Relaxed surfaces of ZnBeTe2 (R3m)

Miller indices refer to the conventional cell with roughly a = 4.2 Å, c = 20.5 Å. A slab's termination, or an adsorbate's site, needn't be the most stable one. Unless it was free, the lattice is the bulk crystal's, which may come from another functional.

A (11-20) slab (7 Be, 14 Te and 7 Zn atoms), relaxed in r2SCAN:
28
Lattice="7.2122 0 0 2.4041 6.8212 0 0 0 26.7519" pbc="T T F"
Te 4.867 5.778 6.789
Te 7.214 2.657 7.173
Zn 0.319 0.131 7.558
Be 5.067 3.587 7.723
Zn 5.909 6.727 9.022
Be 8.35 3.345 9.24
Te 8.344 5.784 9.189
Te 3.534 2.565 9.28
Te 4.763 5.804 11.235
Te 7.16 2.594 11.324
Be 4.758 3.348 11.335
Zn 9.55 6.778 11.29
Te 3.547 2.594 13.376
Be 8.355 3.349 13.376
Te 8.356 5.793 13.376
Zn 5.939 6.77 13.376
Te 7.16 2.594 15.428
Be 4.758 3.348 15.417
Te 4.763 5.804 15.517
Zn 9.55 6.778 15.462
Te 3.534 2.565 17.472
Be 8.35 3.345 17.512
Te 8.344 5.784 17.563
Zn 5.909 6.727 17.73
Be 5.067 3.587 19.029
Zn 0.319 0.131 19.194
Te 7.214 2.657 19.579
Te 4.867 5.778 19.962

A (01-18) slab (7 Be, 14 Te and 7 Zn atoms), relaxed in r2SCAN with the first 12 atoms held:
28
Lattice="4.164 0 0 0 11.7899 0 0 0 26.9481" pbc="T T F"
Te 0 1.432 11.303
Zn 2.082 2.983 11.412
Be 2.082 8.867 11.396
Te 0 7.447 11.473
Te 2.082 10.28 13.389
Zn 0 0.042 13.498
Be 0 5.926 13.483
Te 2.082 4.506 13.559
Te 0 7.339 15.475
Te 0 1.565 15.645
Be 2.082 2.984 15.569
Zn 2.082 8.89 15.585
Te 0 7.325 6.861
Te 0 1.35 7.292
Zn 2.082 8.561 7.645
Be 2.082 2.467 7.847
Te 2.082 4.426 9.197
Zn 0 6.038 9.166
Be 0 11.775 9.327
Te 2.082 10.389 9.453
Te 2.082 4.383 17.605
Te 2.082 10.505 17.639
Be 0 0.096 17.705
Zn 0 5.978 17.73
Be 2.082 8.65 19.136
Zn 2.082 2.443 19.272
Te 0 7.607 19.797
Te 0 1.135 19.928
